Relaxed structures: Rb2Ag2TiSe4

In Rb2Ag2TiSe4, a fraction x of the Ag atoms was replaced by Na. Every composition used one cell of 9 atoms with 2 of these sites, and the atoms and the lattice relaxed.

Rb2Ag2TiSe4 (C222), relaxed in rVV10 (VASP):
{"group": "C222", "cell": {"a": 6.238, "b": 13.678, "c": 6.191}, "sites": [["Ag", "2a", 0, 0, 0], ["Ag", "2c", 0, 0.5, 0.5], ["Rb", "4k", 0.25, 0.25, 0.27], ["Se", "8l", 0.2219, 0.3891, 0.7793], ["Ti", "2b", 0, 0.5, 0]]}

Rb2Ag2TiSe4 (C222), relaxed in BEEF-vdW (VASP):
{"group": "C222", "cell": {"a": 6.327, "b": 14.027, "c": 6.279}, "sites": [["Ag", "2a", 0, 0, 0], ["Ag", "2c", 0, 0.5, 0.5], ["Rb", "4k", 0.25, 0.25, 0.266], ["Se", "8l", 0.2181, 0.3931, 0.7825], ["Ti", "2b", 0, 0.5, 0]]}

Rb2Ag2TiSe4 (C222), relaxed in r2SCAN+D3(BJ)-ATM (our DFT code):
{"group": "C222", "cell": {"a": 6.148, "b": 13.662, "c": 6.11}, "sites": [["Ag", "2a", 0, 0, 0], ["Ag", "2c", 0, 0.5, 0.5], ["Rb", "4k", 0.25, 0.25, 0.2678], ["Se", "8l", 0.2223, 0.3917, 0.7786], ["Ti", "2b", 0, 0.5, 0]]}

Rb2Ag2TiSe4 (C222), relaxed in optB88-vdW (CP2K):
{"group": "C222", "cell": {"a": 6.255, "b": 13.66, "c": 6.202}, "sites": [["Ag", "2a", 0, 0, 0], ["Ag", "2c", 0, 0.5, 0.5], ["Rb", "4k", 0.25, 0.25, 0.2679], ["Se", "8l", 0.2198, 0.3894, 0.7812], ["Ti", "2b", 0, 0.5, 0]]}

Rb2NaAgTiSe4 (C222), relaxed in PBEsol (our DFT code):
{"group": "C222", "cell": {"a": 6.804, "b": 13.475, "c": 5.974}, "sites": [["Ag", "2c", 0, 0.5, 0.5], ["Na", "2a", 0, 0, 0], ["Rb", "4k", 0.25, 0.25, 0.2767], ["Se", "8l", 0.2019, 0.3907, 0.7793], ["Ti", "2b", 0, 0.5, 0]]}

Rb2NaAgTiSe4 (C222), relaxed in rVV10 (VASP):
{"group": "C222", "cell": {"a": 6.778, "b": 13.61, "c": 6.113}, "sites": [["Ag", "2c", 0, 0.5, 0.5], ["Na", "2a", 0, 0, 0], ["Rb", "4k", 0.25, 0.25, 0.2798], ["Se", "8l", 0.2072, 0.3892, 0.7828], ["Ti", "2b", 0, 0.5, 0]]}

Rb2NaAgTiSe4 (C222), relaxed in BEEF-vdW (VASP):
{"group": "C222", "cell": {"a": 6.896, "b": 13.972, "c": 6.189}, "sites": [["Ag", "2c", 0, 0.5, 0.5], ["Na", "2a", 0, 0, 0], ["Rb", "4k", 0.25, 0.25, 0.2771], ["Se", "8l", 0.2039, 0.3934, 0.7855], ["Ti", "2b", 0, 0.5, 0]]}

Rb2NaAgTiSe4 (C222), relaxed in r2SCAN+D3(BJ)-ATM (our DFT code):
{"group": "C222", "cell": {"a": 6.746, "b": 13.586, "c": 6.04}, "sites": [["Ag", "2c", 0, 0.5, 0.5], ["Na", "2a", 0, 0, 0], ["Rb", "4k", 0.25, 0.25, 0.278], ["Se", "8l", 0.2051, 0.3916, 0.7816], ["Ti", "2b", 0, 0.5, 0]]}

Rb2Na2TiSe4 (C222), unstable to distortion according to a learned potential, relaxed in PBEsol (our DFT code) (doubtful: two programs disagree under PBEsol):
{"group": "C222", "cell": {"a": 6.664, "b": 13.621, "c": 6.673}, "sites": [["Na", "2a", 0, 0, 0], ["Na", "2c", 0, 0.5, 0.5], ["Rb", "4k", 0.25, 0.25, 0.2382], ["Se", "8l", 0.2013, 0.3927, 0.7981], ["Ti", "2b", 0, 0.5, 0]]}

Rb2Na2TiSe4 (C222), unstable to distortion according to a learned potential, relaxed in BEEF-vdW (VASP):
{"group": "C222", "cell": {"a": 6.772, "b": 14.083, "c": 6.735}, "sites": [["Na", "2a", 0, 0, 0], ["Na", "2c", 0, 0.5, 0.5], ["Rb", "4k", 0.25, 0.25, 0.2485], ["Se", "8l", 0.2025, 0.3955, 0.7968], ["Ti", "2b", 0, 0.5, 0]]}

Rb2Na2TiSe4 (C222), unstable to distortion according to a learned potential, relaxed in r2SCAN+D3(BJ)-ATM (our DFT code):
{"group": "C222", "cell": {"a": 6.652, "b": 13.643, "c": 6.589}, "sites": [["Na", "2a", 0, 0, 0], ["Na", "2c", 0, 0.5, 0.5], ["Rb", "4k", 0.25, 0.25, 0.2533], ["Se", "8l", 0.204, 0.3932, 0.7953], ["Ti", "2b", 0, 0.5, 0]]}
